Relaxed structures from a DFT study of Ru(CH3C(CH2)CC(CH2)CH3)(EtCp) adsorbed on Ru(10-11)

They can include metastable forms and reference structures, such as a clean host or a free molecule. Learned potentials proposed many of the starting structures, and made any amorphous part.

A slab (C14H19Ru97), relaxed in rev-vdW-DF2 with the first 48 atoms held:
130
Lattice="12.7002 0 0 -2.2867 12.4927 0 0 0 25" pbc="T T F"
Ru -0.196 1.928 6
Ru 6.154 1.928 6
Ru 1.54 4.01 6
Ru 7.89 4.01 6
Ru 3.275 6.092 6
Ru 9.625 6.092 6
Ru -1.339 8.174 6
Ru 5.011 8.174 6
Ru 0.396 10.256 6
Ru 6.746 10.256 6
Ru 2.132 12.338 6
Ru 8.482 12.338 6
Ru 2.401 1.528 6.343
Ru 8.751 1.528 6.343
Ru 4.136 3.61 6.343
Ru 10.486 3.61 6.343
Ru -0.478 5.692 6.343
Ru 5.872 5.692 6.343
Ru 1.257 7.774 6.343
Ru 7.607 7.774 6.343
Ru 2.993 9.856 6.343
Ru 9.343 9.856 6.343
Ru -1.622 11.938 6.343
Ru 4.728 11.938 6.343
Ru 4.419 1.61 8.058
Ru 10.769 1.61 8.058
Ru -0.196 3.692 8.058
Ru 6.154 3.692 8.058
Ru 1.54 5.774 8.058
Ru 7.89 5.774 8.058
Ru 3.275 7.856 8.058
Ru 9.625 7.856 8.058
Ru -1.339 9.939 8.058
Ru 5.011 9.939 8.058
Ru 0.396 12.021 8.058
Ru 6.746 12.021 8.058
Ru 0.665 1.21 8.401
Ru 7.015 1.21 8.401
Ru 2.401 3.292 8.401
Ru 8.751 3.292 8.401
Ru 4.136 5.374 8.401
Ru 10.486 5.374 8.401
Ru -0.478 7.456 8.401
Ru 5.872 7.456 8.401
Ru 1.257 9.539 8.401
Ru 7.607 9.539 8.401
Ru 2.993 11.621 8.401
Ru 9.343 11.621 8.401
Ru 4.422 3.378 10.127
Ru 6.151 5.467 10.146
Ru 7.876 7.548 10.145
Ru 9.613 9.629 10.146
Ru -1.344 11.702 10.118
Ru 4.999 11.71 10.148
Ru 2.665 1.305 10.165
Ru 9.017 1.298 10.157
Ru 10.759 3.373 10.162
Ru -0.195 5.448 10.153
Ru 1.537 7.555 10.156
Ru 3.264 9.631 10.152
Ru 5.258 0.899 10.477
Ru 11.629 0.885 10.473
Ru 0.634 2.972 10.489
Ru 7.003 2.979 10.468
Ru 2.396 5.058 10.471
Ru 8.785 5.064 10.499
Ru 4.135 7.145 10.473
Ru 10.515 7.116 10.508
Ru -0.473 9.22 10.488
Ru 5.859 9.227 10.47
Ru 1.247 11.305 10.494
Ru 7.601 11.302 10.467
Ru 7.278 0.952 12.142
Ru 8.989 3.037 12.146
Ru 4.434 5.124 12.128
Ru 6.164 7.213 12.139
Ru 7.894 9.294 12.144
Ru 3.294 11.375 12.142
Ru 9.635 11.386 12.132
Ru 0.953 0.977 12.19
Ru 2.683 3.067 12.166
Ru 10.785 5.118 12.219
Ru -0.204 7.266 12.179
Ru 1.567 9.32 12.181
Ru 9.841 0.529 12.424
Ru 3.554 0.577 12.445
Ru 5.272 2.671 12.416
Ru 6.996 4.755 12.418
Ru 2.454 6.837 12.445
Ru 8.716 6.842 12.413
Ru 4.164 8.938 12.413
Ru 10.441 8.944 12.409
Ru -0.51 11.018 12.412
Ru 5.857 10.997 12.415
Ru 11.626 2.594 12.527
Ru 0.761 4.776 12.499
H 9.905 2.086 13.405
C -0.338 5.751 13.95
C 1.314 7.616 14.143
Ru 0.932 2.712 14.191
C -0.051 7.115 14.346
C 11.672 3.445 14.404
C 11.298 4.865 14.4
H 2.146 6.894 14.454
H 1.513 8.593 14.613
H 3.421 1.06 14.911
H 10.702 7.968 14.884
H 11.077 2.858 15.122
H 9.672 6.187 15.062
H -0.864 11.724 15.094
H 9.421 12.447 15.082
H 3.542 3.743 15.23
C -0.949 7.96 15.226
H -0.591 9.001 15.228
C 2.631 1.687 15.337
H 9.421 4.462 15.366
C 10.181 5.256 15.351
C 2.715 3.104 15.531
C 1.402 1.198 15.889
H 9.656 10.954 16.018
C 9.888 12.028 15.989
C -1.303 12.255 15.963
C 1.521 3.513 16.194
H -0.942 7.594 16.268
C 0.716 2.339 16.401
H 10.567 5.382 16.381
H 1.264 4.528 16.487
H 11.705 0.003 16.869
H -0.259 2.324 16.882
H -0.838 11.806 16.862

A slab (C14H19Ru97), relaxed in rev-vdW-DF2 with the first 48 atoms held:
130
Lattice="12.7002 0 0 -2.2867 12.4927 0 0 0 25" pbc="T T F"
Ru -0.196 1.928 6
Ru 6.154 1.928 6
Ru 1.54 4.01 6
Ru 7.89 4.01 6
Ru 3.275 6.092 6
Ru 9.625 6.092 6
Ru -1.339 8.174 6
Ru 5.011 8.174 6
Ru 0.396 10.256 6
Ru 6.746 10.256 6
Ru 2.132 12.338 6
Ru 8.482 12.338 6
Ru 2.401 1.528 6.343
Ru 8.751 1.528 6.343
Ru 4.136 3.61 6.343
Ru 10.486 3.61 6.343
Ru -0.478 5.692 6.343
Ru 5.872 5.692 6.343
Ru 1.257 7.774 6.343
Ru 7.607 7.774 6.343
Ru 2.993 9.856 6.343
Ru 9.343 9.856 6.343
Ru -1.622 11.938 6.343
Ru 4.728 11.938 6.343
Ru 4.419 1.61 8.058
Ru 10.769 1.61 8.058
Ru -0.196 3.692 8.058
Ru 6.154 3.692 8.058
Ru 1.54 5.774 8.058
Ru 7.89 5.774 8.058
Ru 3.275 7.856 8.058
Ru 9.625 7.856 8.058
Ru -1.339 9.939 8.058
Ru 5.011 9.939 8.058
Ru 0.396 12.021 8.058
Ru 6.746 12.021 8.058
Ru 0.665 1.21 8.401
Ru 7.015 1.21 8.401
Ru 2.401 3.292 8.401
Ru 8.751 3.292 8.401
Ru 4.136 5.374 8.401
Ru 10.486 5.374 8.401
Ru -0.478 7.456 8.401
Ru 5.872 7.456 8.401
Ru 1.257 9.539 8.401
Ru 7.607 9.539 8.401
Ru 2.993 11.621 8.401
Ru 9.343 11.621 8.401
Ru 9.017 1.301 10.144
Ru 4.42 3.377 10.131
Ru 6.147 5.467 10.147
Ru 7.876 7.546 10.146
Ru 9.609 9.632 10.146
Ru -1.347 11.702 10.12
Ru 2.667 1.304 10.163
Ru 10.761 3.377 10.155
Ru -0.192 5.449 10.155
Ru 1.537 7.553 10.158
Ru 3.263 9.632 10.153
Ru 5 11.71 10.15
Ru 5.26 0.899 10.478
Ru 11.627 0.891 10.48
Ru 0.641 2.974 10.481
Ru 7.003 2.978 10.474
Ru 2.393 5.056 10.475
Ru 8.774 5.06 10.496
Ru 4.134 7.146 10.474
Ru 10.514 7.114 10.505
Ru -0.476 9.217 10.491
Ru 5.859 9.229 10.471
Ru 1.248 11.306 10.493
Ru 7.601 11.315 10.481
Ru 7.296 0.96 12.144
Ru 8.994 3.028 12.133
Ru 4.436 5.122 12.129
Ru 6.163 7.209 12.14
Ru 7.893 9.295 12.145
Ru 3.296 11.376 12.145
Ru 9.64 11.385 12.141
Ru 0.958 0.979 12.185
Ru 2.669 3.065 12.164
Ru 10.781 5.102 12.205
Ru -0.206 7.257 12.185
Ru 1.567 9.32 12.178
Ru 3.552 0.576 12.442
Ru 9.847 0.552 12.41
Ru 5.269 2.668 12.418
Ru 6.997 4.752 12.423
Ru 2.453 6.834 12.448
Ru 8.716 6.84 12.411
Ru 4.161 8.937 12.414
Ru 10.441 8.942 12.407
Ru -0.508 11.015 12.412
Ru 5.856 10.997 12.421
Ru 11.596 2.562 12.518
Ru 0.753 4.761 12.512
H 10.649 2.731 14.005
C -0.367 5.721 13.959
C 1.294 7.58 14.148
Ru 0.886 2.687 14.204
C 11.216 4.873 14.355
H 2.123 6.848 14.45
C -0.072 7.086 14.351
C 11.587 3.42 14.511
H 1.5 8.553 14.622
H 3.542 1.205 14.806
H 10.694 7.983 14.874
H -0.621 11.678 14.912
H 9.609 6.248 14.968
H 9.613 12.191 15.105
C -0.962 7.942 15.229
H -0.576 8.973 15.249
C 2.695 1.731 15.261
H 3.417 3.864 15.251
H 9.297 4.535 15.271
C 10.085 5.304 15.275
C 2.655 3.14 15.528
H 11.28 3.053 15.507
C 1.531 1.103 15.813
C -1.044 12.128 15.838
H 10.038 10.679 15.936
C 10.178 11.769 15.953
C 1.446 3.401 16.237
H 10.441 5.422 16.317
H -0.98 7.563 16.267
C 0.756 2.147 16.395
H 1.109 4.37 16.598
H -0.475 11.677 16.674
H -0.196 2.007 16.899
H 9.737 12.148 16.888

A slab (C14H19Ru97), relaxed in rev-vdW-DF2 with the first 48 atoms held:
130
Lattice="12.7002 0 0 -2.2867 12.4927 0 0 0 25" pbc="T T F"
Ru -0.196 1.928 6
Ru 6.154 1.928 6
Ru 1.54 4.01 6
Ru 7.89 4.01 6
Ru 3.275 6.092 6
Ru 9.625 6.092 6
Ru -1.339 8.174 6
Ru 5.011 8.174 6
Ru 0.396 10.256 6
Ru 6.746 10.256 6
Ru 2.132 12.338 6
Ru 8.482 12.338 6
Ru 2.401 1.528 6.343
Ru 8.751 1.528 6.343
Ru 4.136 3.61 6.343
Ru 10.486 3.61 6.343
Ru -0.478 5.692 6.343
Ru 5.872 5.692 6.343
Ru 1.257 7.774 6.343
Ru 7.607 7.774 6.343
Ru 2.993 9.856 6.343
Ru 9.343 9.856 6.343
Ru -1.622 11.938 6.343
Ru 4.728 11.938 6.343
Ru 4.419 1.61 8.058
Ru 10.769 1.61 8.058
Ru -0.196 3.692 8.058
Ru 6.154 3.692 8.058
Ru 1.54 5.774 8.058
Ru 7.89 5.774 8.058
Ru 3.275 7.856 8.058
Ru 9.625 7.856 8.058
Ru -1.339 9.939 8.058
Ru 5.011 9.939 8.058
Ru 0.396 12.021 8.058
Ru 6.746 12.021 8.058
Ru 0.665 1.21 8.401
Ru 7.015 1.21 8.401
Ru 2.401 3.292 8.401
Ru 8.751 3.292 8.401
Ru 4.136 5.374 8.401
Ru 10.486 5.374 8.401
Ru -0.478 7.456 8.401
Ru 5.872 7.456 8.401
Ru 1.257 9.539 8.401
Ru 7.607 9.539 8.401
Ru 2.993 11.621 8.401
Ru 9.343 11.621 8.401
Ru 2.679 1.302 10.146
Ru 4.404 3.383 10.144
Ru 6.141 5.466 10.145
Ru 1.529 7.545 10.147
Ru 7.886 7.539 10.119
Ru -1.337 11.707 10.128
Ru 9.036 1.284 10.153
Ru 10.767 3.39 10.155
Ru -0.206 5.466 10.151
Ru 3.26 9.626 10.157
Ru 9.607 9.633 10.168
Ru 5.002 11.699 10.163
Ru 5.312 0.899 10.497
Ru 11.627 0.892 10.472
Ru 0.664 2.979 10.473
Ru 7.043 2.953 10.506
Ru 2.388 5.063 10.47
Ru 8.755 5.056 10.486
Ru 4.13 7.138 10.468
Ru 10.476 7.139 10.489
Ru -0.499 9.226 10.475
Ru 5.873 9.212 10.477
Ru 1.245 11.307 10.467
Ru 7.576 11.3 10.494
Ru 0.963 0.958 12.131
Ru 2.692 3.048 12.139
Ru 4.422 5.13 12.144
Ru -0.177 7.209 12.139
Ru 6.163 7.222 12.136
Ru 1.52 9.28 12.141
Ru 3.229 11.365 12.146
Ru 7.311 0.956 12.214
Ru 9.023 3.105 12.176
Ru 10.796 5.157 12.178
Ru 7.903 9.312 12.209
Ru 9.625 11.39 12.175
Ru 3.523 0.59 12.418
Ru 5.243 2.677 12.412
Ru 11.682 2.673 12.444
Ru 0.694 4.772 12.414
Ru 6.971 4.78 12.408
Ru 2.386 6.831 12.416
Ru 8.722 6.856 12.409
Ru 4.083 8.856 12.425
Ru 10.504 8.898 12.436
Ru -0.486 10.994 12.416
Ru 9.987 0.62 12.498
Ru 5.864 10.925 12.527
H 4.137 10.41 13.406
C 8.879 1.594 13.946
C 10.536 3.456 14.139
Ru 7.85 11.077 14.201
C 9.171 2.956 14.342
C 7.804 0.716 14.39
H 11.37 2.735 14.45
C 5.883 11.785 14.395
H 10.737 4.433 14.609
H 7.225 3.815 14.878
H 6.178 2.043 15.043
H 7.146 7.514 15.018
H -1.956 11.167 15.038
H 5.295 11.2 15.123
C 8.274 3.807 15.218
H 8.634 4.847 15.215
C 6.688 1.115 15.34
H 9.46 8.793 15.27
H 5.928 0.32 15.363
C 9.747 11.015 15.444
C 9.066 9.761 15.573
H 11.413 0.606 16.014
C 8.899 12.036 15.973
C 7.072 7.551 16.119
H 5.777 9.282 16.235
C 7.791 9.989 16.189
H 8.281 3.447 16.263
H 7.074 1.252 16.368
H 6.272 6.859 16.418
C 7.705 11.406 16.427
H 8.019 7.177 16.539
C 6.771 8.967 16.599
H 6.863 11.911 16.894
H 6.699 8.978 17.703

A slab (C14H19Ru97), relaxed in rev-vdW-DF2 with the first 48 atoms held:
130
Lattice="12.7002 0 0 -2.2867 12.4927 0 0 0 25" pbc="T T F"
Ru -0.196 1.928 6
Ru 6.154 1.928 6
Ru 1.54 4.01 6
Ru 7.89 4.01 6
Ru 3.275 6.092 6
Ru 9.625 6.092 6
Ru -1.339 8.174 6
Ru 5.011 8.174 6
Ru 0.396 10.256 6
Ru 6.746 10.256 6
Ru 2.132 12.338 6
Ru 8.482 12.338 6
Ru 2.401 1.528 6.343
Ru 8.751 1.528 6.343
Ru 4.136 3.61 6.343
Ru 10.486 3.61 6.343
Ru -0.478 5.692 6.343
Ru 5.872 5.692 6.343
Ru 1.257 7.774 6.343
Ru 7.607 7.774 6.343
Ru 2.993 9.856 6.343
Ru 9.343 9.856 6.343
Ru -1.622 11.938 6.343
Ru 4.728 11.938 6.343
Ru 4.419 1.61 8.058
Ru 10.769 1.61 8.058
Ru -0.196 3.692 8.058
Ru 6.154 3.692 8.058
Ru 1.54 5.774 8.058
Ru 7.89 5.774 8.058
Ru 3.275 7.856 8.058
Ru 9.625 7.856 8.058
Ru -1.339 9.939 8.058
Ru 5.011 9.939 8.058
Ru 0.396 12.021 8.058
Ru 6.746 12.021 8.058
Ru 0.665 1.21 8.401
Ru 7.015 1.21 8.401
Ru 2.401 3.292 8.401
Ru 8.751 3.292 8.401
Ru 4.136 5.374 8.401
Ru 10.486 5.374 8.401
Ru -0.478 7.456 8.401
Ru 5.872 7.456 8.401
Ru 1.257 9.539 8.401
Ru 7.607 9.539 8.401
Ru 2.993 11.621 8.401
Ru 9.343 11.621 8.401
Ru 9.022 1.303 10.145
Ru 4.422 3.372 10.125
Ru -0.193 5.452 10.147
Ru 6.146 5.471 10.145
Ru 7.878 7.547 10.144
Ru 9.608 9.631 10.139
Ru -1.341 11.7 10.113
Ru 5.001 11.706 10.149
Ru 2.681 1.294 10.189
Ru 10.766 3.363 10.165
Ru 1.534 7.547 10.155
Ru 3.264 9.633 10.15
Ru 5.264 0.902 10.469
Ru 11.632 0.88 10.459
Ru 0.649 2.972 10.501
Ru 7.001 2.981 10.473
Ru 2.397 5.047 10.473
Ru 8.768 5.06 10.486
Ru 4.13 7.149 10.474
Ru 10.517 7.115 10.504
Ru -0.48 9.21 10.495
Ru 5.857 9.226 10.47
Ru 1.24 11.299 10.484
Ru 7.595 11.311 10.477
Ru 7.296 0.952 12.14
Ru 8.997 3.026 12.136
Ru 4.435 5.138 12.117
Ru 6.167 7.213 12.14
Ru 7.889 9.293 12.143
Ru 3.29 11.38 12.139
Ru 9.621 11.395 12.126
Ru 0.925 0.947 12.181
Ru 2.707 3.086 12.198
Ru 10.761 5.095 12.184
Ru -0.207 7.258 12.205
Ru 1.568 9.327 12.168
Ru 9.856 0.579 12.415
Ru 5.315 2.688 12.41
Ru 6.999 4.755 12.416
Ru 2.444 6.834 12.445
Ru 8.715 6.839 12.41
Ru 4.154 8.938 12.414
Ru 10.432 8.944 12.4
Ru -0.519 10.986 12.411
Ru 5.858 10.999 12.424
Ru 3.56 0.559 12.547
Ru 0.734 4.756 12.511
Ru 11.587 2.573 12.552
C -0.449 5.682 13.947
Ru 0.969 2.679 14.077
C 1.243 7.511 14.158
C 11.098 4.862 14.321
H 2.066 6.763 14.434
C -0.122 7.028 14.371
C 11.449 3.412 14.49
H -0.575 11.105 14.497
C 3.167 1.047 14.614
H 1.462 8.478 14.635
H 4.014 3.173 14.659
H 4.102 0.473 14.836
C 3.169 2.513 14.881
H 9.497 6.275 14.866
H 10.668 7.951 14.917
H 10.691 2.826 15.035
H 9.793 11.933 15.143
H -0.331 3.399 15.211
H 9.147 4.567 15.174
C 9.946 5.323 15.198
C 1.936 0.595 15.309
C -0.993 7.871 15.276
H -0.578 8.885 15.339
C -0.777 11.667 15.453
C 2.182 2.846 15.857
H 10.225 10.383 15.898
C 10.473 11.453 15.866
C 1.4 1.651 16.069
H 10.269 5.448 16.25
H -0.088 11.178 16.172
H -1.024 7.452 16.297
H 2.118 3.773 16.424
H 0.566 1.565 16.764
H 10.273 11.873 16.864
